Relaxed structures: Pnma MoO3(100) on Cmcm Sr2Ta2O7(010)

3 cells of MoO3(100) on 2 of Sr2Ta2O7(010), with [001] along [100]; the film is strained by +2.9% and +1.4% in the plane and −2.5% along its normal. The learned potential PET-MAD placed the film on the substrate, for up to three pairs of terminations. DFT then relaxed up to 6 Å on each side of the interface, with the rest of the substrate held and the rest of the film rigid, and the same atoms of each slab alone.

The interface (18 Mo, 110 O, 16 Sr and 16 Ta atoms), relaxed in r2SCAN+rVV10:
160
Lattice="3.9549 0 0 0 11.3787 0 0 0 60.48" pbc="T T F"
O 1.979 2.858 6.97
O 1.978 5.657 6.982
O 1.979 8.547 6.97
O 1.978 11.347 6.982
Sr 0 4.257 7.476
Sr 0 9.946 7.476
Ta 1.979 1.418 8.089
Ta 1.979 7.107 8.089
O 0 1.422 8.452
O 0 7.112 8.452
O 1.977 0.03 9.819
O 1.975 2.824 9.811
O 1.977 5.72 9.819
O 1.975 8.513 9.811
Ta 1.982 4.268 11.043
Ta 1.982 9.958 11.043
Sr 0.005 1.424 11.055
Sr 0.005 7.113 11.055
O 0 4.267 11.252
O 0 9.956 11.252
O 1.977 0 12.533
O 1.977 2.845 12.533
O 1.977 5.689 12.533
O 1.977 8.534 12.533
O 0 1.422 13.814
O 0 7.112 13.814
Ta 1.977 1.422 14.03
Sr 0 4.267 13.988
Ta 1.977 7.112 14.03
Sr 0 9.956 13.988
O 1.977 2.893 15.238
O 1.977 5.641 15.238
O 1.977 8.582 15.238
O 1.977 11.331 15.238
O 0 4.267 16.597
O 0 9.956 16.597
Ta 1.977 4.267 16.884
Ta 1.977 9.956 16.884
O 1.977 2.907 18.155
O 1.977 5.627 18.155
O 1.977 8.596 18.155
O 1.977 11.317 18.155
Sr 0 1.422 18.321
Sr 0 7.112 18.321
Sr 1.977 4.267 20.337
Sr 1.977 9.956 20.337
O 0 0.062 20.503
O 0 2.783 20.503
O 0 5.751 20.503
O 0 8.472 20.503
Ta 0 1.422 21.775
Ta 0 7.112 21.775
O 1.977 1.422 22.061
O 1.977 7.112 22.061
O 0 0.048 23.421
O 0 2.796 23.421
O 0 5.737 23.421
O 0 8.486 23.421
Ta 0 4.267 24.629
Ta 0 9.956 24.629
Sr 1.977 1.422 24.671
Sr 1.977 7.112 24.671
O 1.977 4.267 24.844
O 1.977 9.956 24.844
O 0 0 26.126
O 0 2.845 26.126
O 0 5.689 26.126
O 0 8.534 26.126
O 1.975 1.425 27.417
O 1.974 7.115 27.422
Ta 3.952 1.426 27.634
Sr 1.972 4.261 27.612
Ta 3.951 7.114 27.622
Sr 1.972 9.966 27.611
O 3.95 2.892 28.838
O 3.949 5.658 28.843
O 3.95 11.321 28.821
O 3.949 8.55 28.863
O 1.968 4.285 30.218
O 1.968 9.944 30.217
Ta 3.945 4.267 30.558
Ta 3.945 9.995 30.558
Sr 1.968 7.148 31.268
O 3.94 0.035 31.717
O 3.941 2.872 31.748
O 3.945 5.716 31.678
O 3.945 8.568 31.708
Sr 1.964 1.459 31.778
O 1.854 3.188 34.048
O 1.844 7.17 33.999
O 1.855 11.179 34.048
Mo 1.642 3.38 35.7
Mo 1.64 7.181 35.662
Mo 1.642 10.983 35.701
O 3.864 7.181 35.843
O 3.862 3.394 35.871
O 3.862 10.966 35.87
O 1.914 5.282 36.138
O 1.914 9.079 36.133
O 1.904 1.491 36.238
O 1.988 7.181 37.938
O 1.995 3.395 37.96
O 1.995 10.965 37.957
O 0.056 1.49 38.27
O 0.047 5.293 38.253
O 0.046 9.069 38.252
Mo 2.286 1.492 38.447
Mo 2.272 5.288 38.445
Mo 2.272 9.072 38.445
O 2.072 1.492 40.104
O 2.072 5.285 40.104
O 2.072 9.078 40.104
O 0.087 3.389 40.653
O 0.087 7.182 40.653
O 0.087 10.975 40.653
Mo 0.283 3.392 42.317
Mo 0.283 7.185 42.317
Mo 0.283 10.978 42.317
O 2.009 3.446 42.514
O 2.009 7.238 42.514
O 2.009 11.031 42.514
O 3.947 1.521 42.802
O 3.947 5.313 42.802
O 3.947 9.106 42.802
O 3.899 3.409 44.593
O 3.899 7.202 44.593
O 3.899 10.995 44.593
O 1.881 1.489 44.886
O 1.881 5.282 44.886
O 1.881 9.075 44.886
Mo 3.607 1.522 45.079
Mo 3.607 5.315 45.079
Mo 3.607 9.108 45.079
O 3.802 1.526 46.743
O 3.802 5.318 46.743
O 3.802 9.111 46.743
O 1.821 3.425 47.297
O 1.821 7.218 47.297
O 1.821 11.01 47.297
Mo 1.627 3.426 48.958
Mo 1.627 7.219 48.958
Mo 1.627 11.012 48.958
O 3.855 3.421 49.157
O 3.855 7.214 49.157
O 3.855 11.007 49.157
O 1.91 1.525 49.44
O 1.91 5.318 49.44
O 1.91 9.111 49.44
O 1.962 3.421 51.241
O 1.962 7.214 51.241
O 1.962 11.007 51.241
O 0.028 1.523 51.548
O 0.028 5.316 51.548
O 0.028 9.109 51.548
Mo 2.251 1.517 51.733
Mo 2.251 5.31 51.733
Mo 2.251 9.103 51.733
O 2.042 1.523 53.386
O 2.042 5.316 53.386
O 2.042 9.109 53.386

The strained slab of Pnma MoO3(100) alone (18 Mo and 54 O atoms), relaxed in r2SCAN+rVV10:
72
Lattice="3.9549 0 0 0 11.3787 0 0 0 33.6" pbc="T T F"
O 1.799 3.396 7.197
O 1.799 7.189 7.197
O 1.799 10.982 7.197
Mo 1.594 3.396 8.85
Mo 1.594 7.189 8.85
Mo 1.594 10.982 8.85
O 3.818 3.396 9.035
O 3.818 7.189 9.035
O 3.818 10.982 9.035
O 1.883 1.5 9.335
O 1.883 5.293 9.335
O 1.883 9.086 9.335
O 1.957 3.397 11.128
O 1.957 7.189 11.128
O 1.957 10.982 11.128
O 0.019 1.5 11.419
O 0.019 5.293 11.419
O 0.019 9.086 11.419
Mo 2.249 1.5 11.609
Mo 2.249 5.293 11.609
Mo 2.249 9.086 11.609
O 2.044 1.501 13.268
O 2.044 5.294 13.268
O 2.044 9.087 13.268
O 0.06 3.398 13.817
O 0.06 7.191 13.817
O 0.06 10.984 13.817
Mo 0.256 3.401 15.481
Mo 0.256 7.194 15.481
Mo 0.256 10.987 15.481
O 1.982 3.454 15.678
O 1.982 7.247 15.678
O 1.982 11.04 15.678
O 3.92 1.53 15.966
O 3.92 5.322 15.966
O 3.92 9.115 15.966
O 3.871 3.418 17.758
O 3.871 7.211 17.758
O 3.871 11.004 17.758
O 1.853 1.498 18.05
O 1.853 5.291 18.05
O 1.853 9.084 18.05
Mo 3.579 1.531 18.243
Mo 3.579 5.324 18.243
Mo 3.579 9.117 18.243
O 3.775 1.535 19.908
O 3.775 5.327 19.908
O 3.775 9.12 19.908
O 1.793 3.434 20.461
O 1.793 7.226 20.461
O 1.793 11.019 20.461
Mo 1.599 3.435 22.123
Mo 1.599 7.228 22.123
Mo 1.599 11.021 22.123
O 3.827 3.43 22.321
O 3.827 7.223 22.321
O 3.827 11.016 22.321
O 1.882 1.534 22.604
O 1.882 5.327 22.604
O 1.882 9.12 22.604
O 1.934 3.43 24.406
O 1.934 7.223 24.406
O 1.934 11.016 24.406
O 0.001 1.532 24.712
O 0.001 5.325 24.712
O 0.001 9.118 24.712
Mo 2.223 1.526 24.897
Mo 2.223 5.319 24.897
Mo 2.223 9.112 24.897
O 2.014 1.532 26.55
O 2.014 5.325 26.55
O 2.014 9.118 26.55
